Relaxed structures from a DFT study of the reaction SiH4(g) → SiH3* + H* (dissociative adsorption) at the two atoms of one dimer (bare Ge and bare Ge) on clean Ge(001)-2×1

They can include metastable forms and reference structures, such as a clean host or a free molecule. Learned potentials proposed many of the starting structures, and made any amorphous part.

A slab (Ge112H36Si), relaxed in r2SCAN+rVV10 with the first 64 atoms held:
149
Lattice="16.001 0 0 0 16.001 0 0 0 25" pbc="T T F"
H 2 0.829 6
H 6 0.829 6
H 10.001 0.829 6
H 14.001 0.829 6
H 2 3.171 6
H 6 3.171 6
H 10.001 3.171 6
H 14.001 3.171 6
H 2 4.829 6
H 6 4.829 6
H 10.001 4.829 6
H 14.001 4.829 6
H 2 7.171 6
H 6 7.171 6
H 10.001 7.171 6
H 14.001 7.171 6
H 2 8.83 6
H 6 8.83 6
H 10.001 8.83 6
H 14.001 8.83 6
H 2 11.172 6
H 6 11.172 6
H 10.001 11.172 6
H 14.001 11.172 6
H 2 12.83 6
H 6 12.83 6
H 10.001 12.83 6
H 14.001 12.83 6
H 2 15.172 6
H 6 15.172 6
H 10.001 15.172 6
H 14.001 15.172 6
Ge 2 2 7
Ge 6 2 7
Ge 10.001 2 7
Ge 14.001 2 7
Ge 2 6 7
Ge 6 6 7
Ge 10.001 6 7
Ge 14.001 6 7
Ge 2 10.001 7
Ge 6 10.001 7
Ge 10.001 10.001 7
Ge 14.001 10.001 7
Ge 2 14.001 7
Ge 6 14.001 7
Ge 10.001 14.001 7
Ge 14.001 14.001 7
Ge 0 2 8.414
Ge 4 2 8.414
Ge 8.001 2 8.414
Ge 12.001 2 8.414
Ge 0 6 8.414
Ge 4 6 8.414
Ge 8.001 6 8.414
Ge 12.001 6 8.414
Ge 0 10.001 8.414
Ge 4 10.001 8.414
Ge 8.001 10.001 8.414
Ge 12.001 10.001 8.414
Ge 0 14.001 8.414
Ge 4 14.001 8.414
Ge 8.001 14.001 8.414
Ge 12.001 14.001 8.414
Ge 4.063 0 9.824
Ge 7.986 0.003 9.82
Ge 12.062 -0.001 9.826
Ge 15.987 0 9.826
Ge 4.014 4 9.825
Ge 7.94 4 9.825
Ge 12.013 4 9.825
Ge 15.937 4 9.825
Ge 4.063 8 9.824
Ge 7.986 7.998 9.82
Ge 12.062 8.001 9.826
Ge 15.987 8.001 9.826
Ge 4.014 12 9.824
Ge 7.938 12.001 9.82
Ge 12.014 12 9.823
Ge 15.938 12.001 9.823
Ge 2.032 0 11.147
Ge 10.026 0.004 11.142
Ge 1.968 3.999 11.145
Ge 9.97 3.998 11.149
Ge 2.032 8.001 11.146
Ge 10.026 7.997 11.142
Ge 1.968 12 11.144
Ge 9.968 12 11.139
Ge 6.033 0.002 11.325
Ge 5.973 4.001 11.33
Ge 13.97 4 11.332
Ge 6.033 7.998 11.325
Ge 14.031 8.003 11.334
Ge 5.973 12.001 11.326
Ge 13.972 12.001 11.329
Ge 14.03 15.999 11.333
Ge 2.002 2 12.537
Ge 10.003 1.999 12.54
Ge 2.001 6 12.534
Ge 10.003 6 12.536
Ge 2.002 10.002 12.538
Ge 10.002 9.995 12.521
Ge 2.003 13.998 12.535
Ge 10.002 14.005 12.517
Ge 6.005 2 12.79
Ge 14 1.999 12.793
Ge 6.005 6.001 12.791
Ge 14.001 6.001 12.794
Ge 6.014 9.998 12.781
Ge 14.001 10.005 12.795
Ge 6.015 14.004 12.783
Ge 14.002 13.997 12.796
Ge 3.918 1.874 14.128
Ge 11.916 1.87 14.136
Ge 0.087 2.129 14.13
Ge 8.09 2.129 14.134
Ge 0.088 5.87 14.129
Ge 8.092 5.873 14.132
Ge 3.916 6.129 14.126
Ge 11.915 6.133 14.134
Ge 3.929 9.866 14.119
Ge 11.893 9.874 14.099
Ge 0.09 10.13 14.135
Ge 8.096 10.138 14.123
Ge 0.093 13.871 14.134
Ge 8.099 13.866 14.121
Ge 3.928 14.139 14.118
Ge 11.891 14.131 14.096
Ge 0.99 0.002 14.917
Ge 3.017 4.002 14.916
Ge 11.015 4.002 14.92
Ge 0.989 7.999 14.915
Ge 8.992 8.007 14.907
Ge 3.055 12.003 14.898
Ge 8.993 15.997 14.907
Ge 11.036 12.003 14.993
Ge 3.383 0.001 15.739
Ge 0.626 4 15.743
Ge 8.625 4.002 15.742
Ge 3.382 8.003 15.737
Ge 11.38 8.019 15.732
Ge 0.677 12.002 15.732
Ge 11.38 15.984 15.732
Ge 8.592 12.002 15.766
H 13.822 10.776 16.685
H 13.82 13.24 16.662
H 11.755 12.008 16.886
Si 13.245 12.013 17.248
H 13.298 12.027 18.728

A slab (Ge112H36Si), relaxed in r2SCAN+rVV10 with the first 64 atoms held:
149
Lattice="16.001 0 0 0 16.001 0 0 0 25" pbc="T T F"
H 2 0.829 6
H 6 0.829 6
H 10.001 0.829 6
H 14.001 0.829 6
H 2 3.171 6
H 6 3.171 6
H 10.001 3.171 6
H 14.001 3.171 6
H 2 4.829 6
H 6 4.829 6
H 10.001 4.829 6
H 14.001 4.829 6
H 2 7.171 6
H 6 7.171 6
H 10.001 7.171 6
H 14.001 7.171 6
H 2 8.83 6
H 6 8.83 6
H 10.001 8.83 6
H 14.001 8.83 6
H 2 11.172 6
H 6 11.172 6
H 10.001 11.172 6
H 14.001 11.172 6
H 2 12.83 6
H 6 12.83 6
H 10.001 12.83 6
H 14.001 12.83 6
H 2 15.172 6
H 6 15.172 6
H 10.001 15.172 6
H 14.001 15.172 6
Ge 2 2 7
Ge 6 2 7
Ge 10.001 2 7
Ge 14.001 2 7
Ge 2 6 7
Ge 6 6 7
Ge 10.001 6 7
Ge 14.001 6 7
Ge 2 10.001 7
Ge 6 10.001 7
Ge 10.001 10.001 7
Ge 14.001 10.001 7
Ge 2 14.001 7
Ge 6 14.001 7
Ge 10.001 14.001 7
Ge 14.001 14.001 7
Ge 0 2 8.414
Ge 4 2 8.414
Ge 8.001 2 8.414
Ge 12.001 2 8.414
Ge 0 6 8.414
Ge 4 6 8.414
Ge 8.001 6 8.414
Ge 12.001 6 8.414
Ge 0 10.001 8.414
Ge 4 10.001 8.414
Ge 8.001 10.001 8.414
Ge 12.001 10.001 8.414
Ge 0 14.001 8.414
Ge 4 14.001 8.414
Ge 8.001 14.001 8.414
Ge 12.001 14.001 8.414
Ge 4.064 0 9.824
Ge 7.987 0.003 9.82
Ge 12.063 -0.001 9.826
Ge 15.987 0 9.826
Ge 4.014 4 9.825
Ge 7.939 4.001 9.824
Ge 12.013 4 9.825
Ge 15.936 4 9.824
Ge 4.064 8 9.823
Ge 7.987 7.998 9.82
Ge 12.063 8.001 9.825
Ge 15.987 8.001 9.826
Ge 4.014 12 9.824
Ge 7.938 12.001 9.82
Ge 12.014 12.001 9.823
Ge 15.938 12.001 9.823
Ge 2.034 -0.001 11.145
Ge 10.027 0.002 11.141
Ge 1.967 3.999 11.143
Ge 9.969 3.999 11.148
Ge 2.033 8.002 11.145
Ge 10.027 7.997 11.141
Ge 1.968 12 11.144
Ge 9.968 11.999 11.139
Ge 6.034 0.002 11.325
Ge 5.972 4 11.33
Ge 13.969 4 11.332
Ge 6.033 7.998 11.325
Ge 14.031 8.003 11.333
Ge 5.973 12.001 11.326
Ge 13.972 12.002 11.329
Ge 14.031 15.998 11.334
Ge 2.002 1.999 12.535
Ge 10.002 1.999 12.538
Ge 2.002 6 12.532
Ge 10.004 6 12.536
Ge 2.003 10.002 12.537
Ge 10.003 9.994 12.52
Ge 2.005 13.999 12.535
Ge 10.002 14.004 12.519
Ge 6.006 2 12.789
Ge 14 1.999 12.793
Ge 6.006 6.001 12.791
Ge 14.001 6.002 12.793
Ge 6.014 9.998 12.781
Ge 14.003 10.006 12.793
Ge 6.016 14.004 12.783
Ge 14.001 13.997 12.798
Ge 3.918 1.873 14.126
Ge 11.915 1.871 14.135
Ge 0.087 2.129 14.129
Ge 8.09 2.128 14.134
Ge 0.089 5.87 14.127
Ge 8.093 5.872 14.131
Ge 3.917 6.131 14.125
Ge 11.916 6.136 14.134
Ge 3.93 9.866 14.118
Ge 11.894 9.875 14.096
Ge 0.091 10.13 14.135
Ge 8.097 10.137 14.122
Ge 0.094 13.87 14.134
Ge 8.099 13.863 14.122
Ge 3.931 14.14 14.118
Ge 11.89 14.135 14.098
Ge 0.992 0.001 14.915
Ge 3.017 4.002 14.913
Ge 11.016 4.004 14.921
Ge 0.991 7.998 14.915
Ge 8.993 8.006 14.907
Ge 3.056 12.004 14.898
Ge 8.993 15.995 14.907
Ge 11.037 12.004 14.991
Ge 3.385 0.002 15.738
Ge 0.626 4 15.741
Ge 8.625 4.001 15.744
Ge 3.384 8.003 15.738
Ge 11.38 8.022 15.732
Ge 0.68 12.001 15.733
Ge 11.378 15.987 15.731
Ge 8.593 11.999 15.766
H 13.817 13.189 16.58
H 13.825 10.732 16.741
H 11.756 11.97 16.884
Si 13.247 11.997 17.239
H 13.308 12.096 18.715

A slab (Ge112H36Si), relaxed in r2SCAN+rVV10 with the first 64 atoms held:
149
Lattice="16.001 0 0 0 16.001 0 0 0 25" pbc="T T F"
H 2 0.829 6
H 6 0.829 6
H 10.001 0.829 6
H 14.001 0.829 6
H 2 3.171 6
H 6 3.171 6
H 10.001 3.171 6
H 14.001 3.171 6
H 2 4.829 6
H 6 4.829 6
H 10.001 4.829 6
H 14.001 4.829 6
H 2 7.171 6
H 6 7.171 6
H 10.001 7.171 6
H 14.001 7.171 6
H 2 8.83 6
H 6 8.83 6
H 10.001 8.83 6
H 14.001 8.83 6
H 2 11.172 6
H 6 11.172 6
H 10.001 11.172 6
H 14.001 11.172 6
H 2 12.83 6
H 6 12.83 6
H 10.001 12.83 6
H 14.001 12.83 6
H 2 15.172 6
H 6 15.172 6
H 10.001 15.172 6
H 14.001 15.172 6
Ge 2 2 7
Ge 6 2 7
Ge 10.001 2 7
Ge 14.001 2 7
Ge 2 6 7
Ge 6 6 7
Ge 10.001 6 7
Ge 14.001 6 7
Ge 2 10.001 7
Ge 6 10.001 7
Ge 10.001 10.001 7
Ge 14.001 10.001 7
Ge 2 14.001 7
Ge 6 14.001 7
Ge 10.001 14.001 7
Ge 14.001 14.001 7
Ge 0 2 8.414
Ge 4 2 8.414
Ge 8.001 2 8.414
Ge 12.001 2 8.414
Ge 0 6 8.414
Ge 4 6 8.414
Ge 8.001 6 8.414
Ge 12.001 6 8.414
Ge 0 10.001 8.414
Ge 4 10.001 8.414
Ge 8.001 10.001 8.414
Ge 12.001 10.001 8.414
Ge 0 14.001 8.414
Ge 4 14.001 8.414
Ge 8.001 14.001 8.414
Ge 12.001 14.001 8.414
Ge 4.066 0 9.824
Ge 7.988 0 9.825
Ge 12.063 0 9.824
Ge 15.987 0 9.826
Ge 4.014 4 9.826
Ge 7.937 4.001 9.825
Ge 12.013 3.997 9.82
Ge 15.936 4 9.823
Ge 4.064 8 9.823
Ge 7.987 8.001 9.824
Ge 12.064 8 9.82
Ge 15.986 8.001 9.824
Ge 4.013 12 9.826
Ge 7.937 12 9.825
Ge 12.014 12.003 9.82
Ge 15.936 12.001 9.823
Ge 2.034 0.001 11.143
Ge 10.032 0.002 11.148
Ge 1.966 4.001 11.144
Ge 9.973 3.997 11.141
Ge 2.033 8.002 11.142
Ge 10.034 8 11.139
Ge 1.966 11.999 11.145
Ge 9.973 12.003 11.14
Ge 6.032 0 11.332
Ge 14.029 0 11.331
Ge 5.97 4.003 11.334
Ge 13.966 3.999 11.325
Ge 6.029 8 11.329
Ge 14.028 8 11.327
Ge 5.969 11.998 11.334
Ge 13.967 12.003 11.325
Ge 1.998 2.001 12.534
Ge 9.998 2.001 12.54
Ge 1.994 6.003 12.533
Ge 9.996 5.995 12.519
Ge 1.996 9.998 12.539
Ge 9.998 10.005 12.519
Ge 1.997 14.001 12.532
Ge 9.997 14 12.534
Ge 6 2.001 12.792
Ge 13.994 2.001 12.79
Ge 5.998 6.005 12.797
Ge 13.984 5.998 12.784
Ge 5.999 9.996 12.795
Ge 13.986 10.004 12.782
Ge 5.999 13.999 12.794
Ge 13.994 14 12.791
Ge 3.912 1.871 14.129
Ge 11.91 1.874 14.135
Ge 0.081 2.128 14.125
Ge 8.083 2.133 14.136
Ge 0.07 5.863 14.117
Ge 8.107 5.872 14.1
Ge 3.905 6.132 14.133
Ge 11.9 6.139 14.123
Ge 3.909 9.867 14.137
Ge 11.903 9.865 14.122
Ge 0.069 10.135 14.119
Ge 8.109 10.129 14.097
Ge 0.083 13.87 14.126
Ge 8.085 13.868 14.133
Ge 3.91 14.131 14.128
Ge 11.907 14.13 14.131
Ge 0.982 -0.001 14.912
Ge 8.984 0 14.92
Ge 3.008 3.999 14.913
Ge 11.007 4.007 14.91
Ge 0.946 7.999 14.899
Ge 3.009 12.001 14.913
Ge 11.007 11.996 14.905
Ge 8.964 8.001 14.993
Ge 3.372 0 15.742
Ge 11.375 0 15.744
Ge 0.615 4 15.737
Ge 8.619 4.017 15.735
Ge 3.323 7.999 15.736
Ge 0.617 11.998 15.738
Ge 8.62 11.982 15.731
Ge 11.407 8.003 15.767
H 6.181 6.773 16.725
H 6.183 9.235 16.701
H 8.252 8.005 16.881
Si 6.772 8.009 17.276
H 6.757 8.026 18.755
